Relaxed crystal structures

NdMn2GeSi (I4mm), relaxed in r2SCAN:
{"group": "I4mm", "cell": {"a": 4.138, "c": 10.739}, "sites": [["Nd", "2a", 0, 0, 0], ["Mn", "4b", 0, 0.5, 0.2467], ["Ge", "2a", 0, 0, 0.3836], ["Si", "2a", 0, 0, 0.6186]]}

LaLuMn4Ge4 (P4/mmm), relaxed in r2SCAN:
{"group": "P4/mmm", "cell": {"a": 4.127, "c": 10.919}, "sites": [["La", "1a", 0, 0, 0], ["Lu", "1d", 0.5, 0.5, 0.5], ["Mn", "4i", 0, 0.5, 0.2591], ["Ge", "2g", 0, 0, 0.3876], ["Ge", "2h", 0.5, 0.5, 0.1238]]}

ScMgMn2Ge2 (P4mm), relaxed in r2SCAN:
{"group": "P4mm", "cell": {"a": 3.924, "c": 6.758}, "sites": [["Mn", "2c", 0.5, 0, 0], ["Ge", "1a", 0, 0, 0.2477], ["Ge", "1b", 0.5, 0.5, 0.7476], ["Sc", "1a", 0, 0, 0.6594], ["Mg", "1b", 0.5, 0.5, 0.3365]]}
